Relaxed surfaces of HfTaGe (I4/mmm)

Miller indices refer to the conventional cell with roughly a = 3.9 Å, c = 14.3 Å. A slab's termination, or an adsorbate's site, needn't be the most stable one. Unless it was free, the lattice is the bulk crystal's, which may come from another functional.

A (112) slab (10 Ge, 10 Hf and 10 Ta atoms), relaxed in r2SCAN+rVV10:
30
Lattice="5.4361 0 0 0 7.8218 0 0 0 26.3585" pbc="T T F"
Ge 0 1.899 7.439
Hf 2.718 2.376 7.935
Ta 1.349 7.421 8.122
Ta 4.087 7.421 8.122
Ge 2.718 5.046 8.444
Hf 0 4.457 8.554
Ge 2.718 0.905 10.124
Hf 0 1.487 10.265
Ta 1.365 6.402 10.617
Ta 4.071 6.402 10.617
Hf 2.718 3.531 10.993
Ge 0 4.065 11.227
Ge 0 7.8 12.597
Hf 2.718 0.531 12.822
Ta 1.359 5.46 13.179
Ta 4.077 5.46 13.179
Hf 0 2.568 13.536
Ge 2.718 3.121 13.762
Ge 2.718 6.856 15.131
Hf 0 7.39 15.365
Ta 1.353 4.519 15.741
Ta 4.083 4.519 15.741
Hf 2.718 1.612 16.093
Ge 0 2.194 16.235
Hf 2.718 6.464 17.805
Ge 0 5.875 17.914
Ta 1.369 3.5 18.236
Ta 4.067 3.5 18.236
Hf 0 0.723 18.423
Ge 2.718 1.2 18.919

A (001) slab (4 Ge, 4 Hf and 4 Ta atoms), relaxed in r2SCAN+rVV10:
12
Lattice="3.8439 0 0 0 3.8439 0 0 0 27.5052" pbc="T T F"
Hf 0 0 7.767
Ge 1.922 1.922 8.034
Ta 1.922 0 10.1
Ta 0 1.922 10.1
Ge 1.922 1.922 12.106
Hf 0 0 12.638
Hf 1.922 1.922 14.867
Ge 0 0 15.399
Ta 1.922 0 17.405
Ta 0 1.922 17.405
Ge 0 0 19.471
Hf 1.922 1.922 19.738

A (100) slab (12 Ge, 12 Hf and 12 Ta atoms), relaxed in r2SCAN+rVV10:
36
Lattice="3.8439 0 0 0 14.6686 0 0 0 24.6097" pbc="T T F"
Ta 1.922 0 7.395
Ge 0 1.994 7.384
Ge 0 12.675 7.384
Ta 1.922 7.334 7.498
Hf 0 4.83 7.668
Hf 0 9.839 7.668
Ta 0 0 9.304
Hf 1.922 2.608 9.366
Ta 0 7.334 9.431
Hf 1.922 12.061 9.366
Ge 1.922 5.361 9.501
Ge 1.922 9.308 9.501
Ta 1.922 0 11.263
Ge 0 1.991 11.266
Ge 0 12.677 11.266
Hf 0 4.756 11.407
Ta 1.922 7.334 11.421
Hf 0 9.913 11.407
Ta 0 0 13.189
Hf 1.922 2.578 13.203
Hf 1.922 12.09 13.203
Ge 1.922 5.343 13.344
Ta 0 7.334 13.346
Ge 1.922 9.326 13.344
Ge 0 1.973 15.109
Ge 0 12.695 15.109
Ta 1.922 0 15.179
Hf 0 4.727 15.243
Hf 0 9.942 15.243
Ta 1.922 7.334 15.306
Hf 1.922 2.504 16.942
Hf 1.922 12.164 16.942
Ta 0 0 17.111
Ge 1.922 5.341 17.225
Ta 0 7.334 17.215
Ge 1.922 9.328 17.225

A (1 1 12) slab (20 Ge, 20 Hf and 20 Ta atoms), relaxed in r2SCAN+rVV10:
60
Lattice="5.4361 0 0 2.718 17.8815 0 0 0 28.6345" pbc="T T F"
Hf 5.436 2.189 7.826
Ge 2.718 2.467 7.945
Hf 5.436 17.614 8.806
Ge 2.718 17.666 9.066
Ta 1.352 4.384 9.407
Ta 4.084 4.384 9.407
Hf 2.718 15.033 9.94
Ge 5.436 15.151 10.149
Ta 1.363 1.867 10.434
Ta 4.073 1.867 10.434
Ge 5.436 6.443 10.519
Hf 5.436 12.516 11.047
Hf 2.718 6.441 11.23
Ge 2.718 12.593 11.301
Ta 4.077 17.229 11.504
Ta 6.795 17.229 11.504
Ge 2.718 3.848 11.748
Hf 2.718 9.944 12.13
Hf 5.436 4.105 12.23
Ge 5.436 10.142 12.435
Ta 4.075 14.702 12.609
Ta 6.797 14.702 12.609
Ge 5.436 1.393 12.803
Hf 5.436 7.426 13.11
Hf 2.718 1.577 13.302
Ge 2.718 7.659 13.642
Ta 4.077 12.219 13.76
Ta 6.795 12.219 13.76
Ge 5.436 16.753 13.876
Hf 2.718 4.964 14.264
Hf 2.718 16.985 14.371
Ge 5.436 5.196 14.759
Ta 4.077 9.73 14.875
Ta 6.795 9.73 14.875
Ge 2.718 14.289 14.993
Hf 5.436 2.49 15.332
Hf 5.436 14.523 15.524
Ge 2.718 2.674 15.831
Ta 1.361 7.246 16.026
Ta 4.075 7.246 16.026
Ge 5.436 11.807 16.199
Hf 5.436 17.843 16.404
Hf 2.718 12.004 16.505
Ge 5.436 0.219 16.886
Ta 1.359 4.719 17.131
Ta 4.077 4.719 17.131
Ge 2.718 9.355 17.334
Hf 2.718 15.508 17.405
Hf 5.436 9.432 17.588
Ge 5.436 15.506 18.115
Ta 1.355 2.2 18.201
Ta 4.081 2.2 18.201
Ge 5.436 6.798 18.486
Hf 2.718 6.915 18.694
Ta 4.084 17.564 19.227
Ta 6.789 17.564 19.227
Ge 2.718 4.283 19.568
Hf 5.436 4.335 19.828
Ge 5.436 1.6 20.69
Hf 2.718 1.878 20.808

A (113) slab (18 Ge, 18 Hf and 18 Ta atoms), relaxed in r2SCAN+rVV10:
54
Lattice="5.4361 0 0 2.718 16.7827 0 0 0 24.9422" pbc="T T F"
Ge 5.436 1.798 7.459
Hf 2.718 13.441 7.819
Ge 5.436 13.825 7.774
Ta 4.069 16.223 7.796
Ta 6.803 16.223 7.796
Hf 2.718 2.196 7.993
Ge 5.436 9.47 8.57
Ge 2.718 4.742 8.916
Ta 1.345 7.131 8.929
Ta 4.091 7.131 8.929
Hf 5.436 4.157 8.951
Hf 2.718 9.899 9.152
Ge 2.718 0.431 9.961
Hf 5.436 11.879 9.952
Ta 4.076 14.83 10.107
Ta 6.796 14.83 10.107
Hf 5.436 0.959 10.217
Ge 2.718 12.383 10.293
Ge 2.718 8.119 11.108
Hf 2.718 2.881 11.209
Ta 1.367 5.738 11.27
Ta 4.069 5.738 11.27
Hf 5.436 8.657 11.328
Ge 5.436 3.349 11.536
Ge 2.718 15.883 12.298
Hf 2.718 10.569 12.375
Ta 4.077 13.481 12.471
Ta 6.795 13.481 12.471
Ge 5.436 11.08 12.644
Hf 5.436 16.393 12.567
Ge 5.436 6.831 13.406
Hf 5.436 1.523 13.614
Ta 1.367 4.442 13.672
Ta 4.069 4.442 13.672
Hf 2.718 7.298 13.733
Ge 2.718 2.061 13.835
Ge 5.436 14.579 14.649
Hf 5.436 9.221 14.725
Ta 4.078 12.133 14.835
Ta 6.794 12.133 14.835
Ge 2.718 9.749 14.981
Hf 2.718 15.084 14.99
Hf 2.718 0.28 15.791
Ta 1.345 3.049 16.013
Ta 4.091 3.049 16.013
Ge 2.718 5.438 16.026
Hf 5.436 6.022 15.991
Ge 5.436 0.71 16.372
Hf 2.718 7.984 16.949
Ta 4.085 10.74 17.146
Ta 6.788 10.74 17.146
Hf 5.436 13.521 17.123
Ge 2.718 13.137 17.168
Ge 5.436 8.381 17.483

A (116) slab (12 Ge, 12 Hf and 12 Ta atoms), relaxed in r2SCAN+rVV10:
36
Lattice="5.4361 0 0 0 10.9673 0 0 0 26.1152" pbc="T T F"
Hf 0 3.405 7.749
Ge 2.718 3.704 7.804
Ta 1.349 5.994 8.578
Ta 4.087 5.994 8.578
Ge 0 8.312 8.992
Hf 2.718 1.312 9.442
Ge 0 1.54 9.69
Hf 2.718 8.546 9.667
Ta 1.364 3.931 10.343
Ta 4.072 3.931 10.343
Ge 2.718 6.233 10.956
Hf 0 10.088 11.128
Hf 0 6.627 11.347
Ge 2.718 10.494 11.549
Ta 1.366 1.882 12.144
Ta 4.07 1.882 12.144
Ge 0 4.216 12.733
Hf 2.718 8.106 12.954
Hf 2.718 4.588 13.161
Ge 0 8.478 13.382
Ta 1.366 10.812 13.971
Ta 4.07 10.812 13.971
Ge 2.718 2.2 14.566
Hf 0 6.067 14.769
Hf 0 2.606 14.987
Ge 2.718 6.461 15.159
Ta 1.364 8.763 15.772
Ta 4.072 8.763 15.772
Ge 0 0.186 16.425
Hf 2.718 4.148 16.449
Hf 2.718 0.414 16.674
Ge 0 4.381 17.123
Ta 1.349 6.7 17.537
Ta 4.087 6.7 17.537
Ge 2.718 8.99 18.311
Hf 0 9.289 18.366

A (1 0 11) slab (18 Ge, 18 Hf and 18 Ta atoms), relaxed in r2SCAN+rVV10 with the first 25 atoms held:
54
Lattice="3.8439 0 0 -1.9219 22.3773 0 0 0 28.8434" pbc="T T F"
Ta 0 19.922 11.902
Ge 0 1.829 12.524
Hf 1.922 3.839 12.455
Ge 1.922 12.006 12.539
Ta 1.922 18.106 12.532
Hf 0 9.996 12.609
Ta 0 16.29 13.162
Hf 1.922 0.208 13.715
Ge 1.922 8.374 13.799
Ta 1.922 14.475 13.792
Ge 1.922 20.575 13.784
Hf 0 6.364 13.869
Ta 0 12.659 14.422
Ge 1.922 16.943 15.044
Hf 0 18.954 14.975
Hf 0 2.733 15.129
Ge 1.922 4.743 15.059
Ta 1.922 10.843 15.052
Ta 0 9.027 15.682
Hf 0 15.322 16.234
Ge 1.922 1.111 16.319
Ta 1.922 7.212 16.311
Ge 1.922 13.312 16.304
Hf 1.922 21.478 16.389
Ta 0 5.396 16.941
Ge 0 4.363 7.559
Hf 1.922 2.479 7.791
Ge 0 0.647 8.7
Hf 0 21.052 9.068
Ta 1.922 5.002 9.277
Ge 1.922 19.281 9.934
Ta 0 3.129 10.066
Hf 0 17.36 10.319
Ta 1.922 1.23 10.646
Ge 0 5.565 11.215
Ge 1.922 15.614 11.204
Hf 1.922 7.492 11.29
Ta 1.922 21.762 11.266
Hf 0 13.705 11.584
Hf 0 11.61 17.256
Ge 0 19.794 17.529
Ta 1.922 3.545 17.582
Ge 1.922 9.699 17.643
Hf 1.922 17.827 17.635
Ta 0 1.688 18.209
Hf 0 7.958 18.531
Ta 0 22.2 18.798
Ge 1.922 6.031 18.91
Ta 1.922 20.301 19.443
Hf 0 4.243 19.776
Ta 0 18.475 19.83
Ge 1.922 2.282 20.185
Hf 0 0.459 21.077
Ge 0 20.878 21.316

A (1 1 10) slab (16 Ge, 16 Hf and 16 Ta atoms), relaxed in r2SCAN+rVV10:
48
Lattice="5.4361 0 0 0 15.4429 0 0 0 27.2957" pbc="T T F"
Hf 0 2.47 7.805
Ge 2.718 2.761 7.904
Hf 2.718 0.101 8.983
Ge 0 0.17 9.236
Ta 1.353 4.788 9.205
Ta 4.083 4.788 9.205
Ge 0 6.925 10.162
Hf 0 13.062 10.299
Ta 1.363 2.356 10.43
Ta 4.073 2.356 10.43
Ge 2.718 13.195 10.529
Hf 2.718 6.987 10.865
Hf 2.718 10.593 11.533
Ge 2.718 4.441 11.575
Ta 1.363 15.373 11.709
Ta 4.073 15.373 11.709
Ge 0 10.787 11.829
Hf 0 4.715 12.042
Hf 0 8.118 12.669
Ge 0 2.054 12.831
Ta 1.36 12.956 13.011
Ta 4.076 12.956 13.011
Ge 2.718 8.395 13.174
Hf 2.718 2.303 13.31
Hf 2.718 5.755 13.985
Ge 2.718 15.106 14.122
Ta 1.36 10.545 14.285
Ta 4.076 10.545 14.285
Ge 0 6.004 14.465
Hf 0 15.383 14.627
Hf 0 3.343 15.254
Ge 0 12.713 15.467
Ta 1.363 8.128 15.587
Ta 4.073 8.128 15.587
Ge 2.718 3.616 15.721
Hf 2.718 12.907 15.762
Hf 2.718 1.071 16.431
Ge 2.718 10.306 16.767
Ta 1.363 5.702 16.866
Ta 4.073 5.702 16.866
Hf 0 10.439 16.996
Ge 0 1.133 17.134
Ta 1.353 3.27 18.091
Ta 4.083 3.27 18.091
Ge 0 7.888 18.06
Hf 2.718 7.957 18.312
Ge 2.718 5.297 19.391
Hf 0 5.588 19.491

A (118) slab (14 Ge, 14 Hf and 14 Ta atoms), relaxed in r2SCAN+rVV10:
42
Lattice="5.4361 0 0 2.718 13.1147 0 0 0 26.8869" pbc="T T F"
Hf 5.436 2.876 7.787
Ge 2.718 3.175 7.862
Ta 1.352 5.325 8.951
Ta 4.084 5.325 8.951
Hf 2.718 0.63 9.191
Ge 5.436 0.731 9.446
Ge 5.436 7.553 9.688
Ta 1.364 3.028 10.414
Ta 4.072 3.028 10.414
Hf 2.718 7.689 10.389
Hf 2.718 11.362 10.708
Ge 5.436 11.598 10.958
Ge 2.718 5.221 11.342
Hf 5.436 5.543 11.779
Ta 1.362 0.744 11.926
Ta 4.074 0.744 11.926
Hf 5.436 9 12.05
Ge 2.718 9.33 12.541
Ge 5.436 2.971 12.832
Hf 2.718 3.271 13.289
Ta 4.077 11.583 13.443
Ta 6.795 11.583 13.443
Hf 2.718 6.78 13.598
Ge 5.436 7.081 14.055
Ge 2.718 0.722 14.345
Hf 5.436 1.052 14.837
Ta 4.074 9.308 14.961
Ta 6.798 9.308 14.961
Hf 5.436 4.508 15.107
Ge 2.718 4.831 15.545
Ge 2.718 11.568 15.929
Hf 5.436 11.804 16.179
Hf 2.718 2.362 16.498
Ta 4.072 7.024 16.473
Ta 6.8 7.024 16.473
Ge 5.436 2.499 17.199
Ge 5.436 9.321 17.441
Hf 2.718 9.422 17.696
Ta 1.352 4.727 17.936
Ta 4.084 4.727 17.936
Ge 2.718 6.877 19.025
Hf 5.436 7.175 19.099

A (1 0 13) slab (20 Ge, 20 Hf and 20 Ta atoms), relaxed in r2SCAN+rVV10 with the first 25 atoms held:
60
Lattice="3.8439 0 0 -1.9219 26.0394 0 0 0 27.5402" pbc="T T F"
Ta 1.922 22.573 11.605
Hf 1.922 12.624 11.831
Ge 0 14.635 11.858
Ta 0 20.729 12.146
Ge 1.922 0.783 12.434
Hf 0 2.794 12.462
Ta 1.922 18.885 12.687
Hf 1.922 8.936 12.913
Ge 0 10.947 12.941
Ta 0 17.04 13.229
Ge 0 23.134 13.516
Hf 1.922 25.145 13.544
Ta 1.922 15.196 13.77
Hf 1.922 5.248 13.996
Ge 0 7.259 14.024
Ta 0 13.352 14.311
Ge 0 19.446 14.599
Hf 1.922 21.457 14.627
Ta 1.922 11.508 14.853
Hf 1.922 1.559 15.079
Ge 0 3.57 15.106
Ta 0 9.664 15.394
Ge 0 15.758 15.682
Hf 1.922 17.769 15.71
Ta 1.922 7.82 15.935
Ge 1.922 3.538 7.522
Hf 0 1.585 7.686
Ge 0 25.81 8.524
Hf 1.922 23.842 8.834
Ta 1.922 5.861 9.015
Ta 0 4.041 9.443
Ge 0 22.023 9.613
Hf 1.922 20.086 9.892
Ta 1.922 2.163 10.018
Ge 1.922 8.264 10.166
Hf 0 10.098 10.449
Ta 0 0.283 10.521
Ge 0 18.306 10.699
Hf 1.922 16.377 10.985
Ta 0 24.447 11.053
Hf 0 6.602 11.312
Ge 1.922 4.55 11.362
Hf 0 23.824 16.18
Ge 1.922 25.831 16.224
Ta 0 5.947 16.483
Hf 1.922 14.012 16.556
Ge 0 12.087 16.844
Ta 1.922 4.074 17.012
Hf 0 20.214 17.186
Ge 1.922 22.142 17.257
Ta 0 2.195 17.529
Hf 1.922 10.305 17.643
Ge 0 8.367 17.926
Ta 1.922 0.315 18.132
Hf 1.922 6.557 18.706
Ta 1.922 24.433 18.666
Ge 0 4.585 19.001
Ta 0 22.537 19.051
Hf 1.922 2.774 19.857
Ge 0 0.835 20.044

A (114) slab (10 Ge, 10 Hf and 10 Ta atoms), relaxed in r2SCAN+rVV10:
30
Lattice="5.4361 0 0 2.718 9.1292 0 0 0 24.6299" pbc="T T F"
Hf 5.436 3.985 7.692
Ge 2.718 4.385 7.699
Ta 4.087 6.761 8.004
Ta 6.785 6.761 8.004
Ge 5.436 9.115 7.952
Hf 5.436 0.364 8.554
Hf 2.718 2.2 9.626
Ge 5.436 2.656 10.025
Ta 4.077 5.1 10.132
Ta 6.795 5.1 10.132
Ge 2.718 7.482 10.275
Hf 5.436 7.969 10.604
Hf 5.436 0.603 11.865
Ge 2.718 1.067 12.197
Ta 1.359 3.465 12.315
Ta 4.077 3.465 12.315
Ge 5.436 5.863 12.433
Hf 2.718 6.326 12.765
Hf 5.436 8.089 14.025
Ge 2.718 8.576 14.355
Ta 1.359 1.829 14.498
Ta 4.077 1.829 14.498
Ge 2.718 4.273 14.605
Hf 5.436 4.729 15.004
Hf 2.718 6.565 16.076
Ta 1.369 0.168 16.626
Ta 4.067 0.168 16.626
Ge 5.436 6.943 16.678
Ge 5.436 2.544 16.931
Hf 2.718 2.944 16.938

A (109) slab (14 Ge, 14 Hf and 14 Ta atoms), relaxed in r2SCAN+rVV10 with the first 19 atoms held:
42
Lattice="3.8439 0 0 -1.9219 18.7881 0 0 0 27.6718" pbc="T T F"
Ta 0 0.418 11.585
Ge 1.922 13.12 12.002
Hf 0 11.119 12.206
Ta 0 17.437 12.335
Hf 1.922 4.966 12.465
Ge 0 2.965 12.669
Ta 1.922 15.667 13.086
Ge 1.922 9.581 13.502
Hf 0 7.58 13.706
Ta 0 13.898 13.836
Hf 1.922 1.427 13.965
Ge 1.922 18.214 14.17
Ta 1.922 12.128 14.586
Ge 1.922 6.042 15.003
Hf 0 4.041 15.207
Ta 0 10.359 15.336
Hf 0 16.676 15.466
Ge 1.922 14.675 15.67
Ta 1.922 8.589 16.087
Ge 0 5.219 7.517
Hf 1.922 3.283 7.887
Ta 0 7.725 8.831
Ge 0 1.519 8.897
Ta 1.922 5.927 9.339
Hf 0 18.371 9.424
Ta 0 4.068 10.12
Ge 1.922 16.649 10.408
Ta 1.922 2.236 10.826
Hf 0 14.761 10.934
Hf 1.922 8.518 10.982
Ge 0 6.562 11.213
Hf 0 0.482 16.608
Ge 1.922 2.408 16.567
Hf 0 13.036 16.737
Ta 0 6.789 16.827
Ge 1.922 11.15 17.261
Ta 1.922 4.929 17.541
Hf 0 9.439 18.245
Ta 0 3.116 18.451
Ge 1.922 7.495 18.73
Hf 0 5.736 19.767
Ge 1.922 3.872 20.126

A (105) slab (10 Ge, 10 Hf and 10 Ta atoms), relaxed in r2SCAN+rVV10 with the first 11 atoms held:
30
Lattice="3.8439 0 0 -1.9219 12.0888 0 0 0 27.4959" pbc="T T F"
Ge 0 1.58 12.164
Hf 1.922 8.94 12.305
Ta 0 4.316 12.582
Hf 0 11.781 12.859
Ge 0 7.053 13
Ta 1.922 2.788 13.748
Ge 1.922 10.613 14.496
Hf 1.922 5.885 14.637
Ta 0 1.261 14.914
Hf 0 8.725 15.191
Ge 0 3.997 15.332
Ge 0 7.814 7.521
Hf 1.922 6.096 8.324
Ta 1.922 8.983 8.944
Ge 0 4.63 9.763
Hf 1.922 12.011 10.093
Ta 0 7.452 10.282
Hf 1.922 2.692 10.558
Ge 0 10.147 10.583
Ta 1.922 5.829 11.424
Ta 0 11.831 16.099
Ge 1.922 7.521 16.794
Hf 1.922 2.879 16.955
Ta 1.922 10.225 17.219
Hf 0 5.68 17.496
Ge 0 0.953 17.769
Ta 0 8.621 18.438
Hf 0 11.567 19.195
Ta 1.922 7.019 19.39
Ge 1.922 9.774 20.026

A (103) slab (20 Ge, 20 Hf and 20 Ta atoms), relaxed in r2SCAN+rVV10:
60
Lattice="3.8439 0 0 0 18.6587 0 0 0 30.1094" pbc="T T F"
Ta 0 1.339 7.693
Ge 0 17.165 7.747
Ge 1.922 7.646 7.81
Ta 0 9.19 8.821
Hf 1.922 15.47 8.947
Ta 1.922 0.026 8.993
Hf 0 6.035 8.95
Hf 1.922 3.14 9.181
Hf 0 12.6 9.205
Ge 1.922 10.842 10.024
Ge 0 1.549 10.326
Ta 1.922 8.146 10.488
Ta 0 17.484 10.541
Ge 1.922 5.386 10.816
Ge 0 14.734 10.806
Hf 1.922 13.014 11.88
Hf 0 3.746 11.979
Ta 0 6.95 12.048
Hf 0 10.191 12.033
Ta 1.922 16.265 12.044
Hf 1.922 0.828 12.191
Ge 1.922 8.546 13.237
Ge 0 17.827 13.282
Ta 0 15.069 13.54
Ta 1.922 5.774 13.569
Ge 1.922 3.025 13.847
Ge 0 12.315 13.792
Hf 0 1.361 14.959
Hf 1.922 10.678 14.971
Ta 1.922 13.886 15.034
Ta 0 4.6 15.075
Hf 0 7.807 15.138
Hf 1.922 17.125 15.15
Ge 1.922 6.17 16.317
Ge 0 15.461 16.262
Ta 0 12.711 16.54
Ta 1.922 3.416 16.57
Ge 1.922 0.659 16.828
Ge 0 9.94 16.873
Hf 0 17.658 17.919
Ta 0 2.221 18.065
Hf 1.922 8.295 18.077
Ta 1.922 11.535 18.062
Hf 1.922 14.74 18.13
Hf 0 5.472 18.229
Ge 1.922 3.751 19.303
Ge 0 13.099 19.293
Ta 1.922 1.001 19.569
Ta 0 10.339 19.621
Ge 1.922 16.936 19.784
Ge 0 7.643 20.085
Hf 1.922 5.886 20.905
Hf 0 15.345 20.928
Ta 0 18.46 21.116
Hf 0 3.016 21.163
Hf 1.922 12.45 21.159
Ta 1.922 9.296 21.289
Ge 0 10.839 22.299
Ge 1.922 1.32 22.362
Ta 1.922 17.146 22.416

A (2 1 11) slab (20 Ge, 20 Hf and 20 Ta atoms), relaxed in r2SCAN+rVV10 with the first 25 atoms held:
60
Lattice="8.5952 0 0 2.5785 11.9659 0 0 0 26.5777" pbc="T T F"
Ta 8.595 5.692 11.182
Hf 5.157 2.069 11.644
Ge 7.736 3.112 11.702
Ta 2.579 6.371 11.708
Ge 6.017 9.629 11.715
Hf 8.595 10.672 11.773
Ta 5.157 7.05 12.235
Hf 1.719 3.428 12.698
Hf 2.579 0.064 12.826
Ge 4.298 4.47 12.756
Ta 7.736 7.729 12.762
Ge 2.579 10.988 12.768
Ta 10.314 8.408 13.289
Ge 5.157 0.38 13.822
Hf 6.876 4.786 13.751
Ge 9.455 5.829 13.809
Ta 4.298 9.087 13.816
Hf 7.736 1.423 13.88
Ta 6.876 9.766 14.342
Hf 3.438 6.144 14.805
Ge 1.719 1.738 14.876
Hf 4.298 2.781 14.934
Ge 6.017 7.187 14.863
Ta 9.455 10.445 14.869
Ta 3.438 11.125 15.396
Ge 2.519 4.029 7.457
Hf 5.025 4.99 7.818
Ta 1.648 1.442 8.228
Ge 7.687 5.445 8.434
Ta 4.162 2.152 8.595
Hf 1.691 6.37 8.744
Ta 6.763 2.884 9.102
Ge 6.005 0.328 9.519
Ta 0.82 3.573 9.549
Ge 4.28 6.942 9.544
Hf 5.94 11.441 9.705
Hf 6.892 7.835 9.796
Ta 3.406 4.274 10.163
Hf 8.561 0.728 10.589
Ge 9.477 8.294 10.573
Ge 2.538 1.767 10.729
Ta 6.005 4.989 10.653
Hf 3.478 9.358 10.763
Hf 8.565 7.483 15.805
Ge 6.964 3.115 15.912
Ta 6.023 11.789 15.882
Hf 0.968 4.106 15.969
Ge 2.563 8.527 16
Ta 6.036 0.607 16.415
Hf 5.143 8.96 16.794
Hf 6.089 5.422 16.866
Ge 7.754 9.886 17.016
Ta 8.614 1.305 17.073
Ge 3.548 4.478 17.088
Ta 2.802 1.924 17.428
Hf 10.334 10.478 17.831
Ta 5.444 2.658 18.031
Ge 4.351 11.385 18.113
Hf 7.013 11.842 18.77
Ge 6.931 0.752 19.114
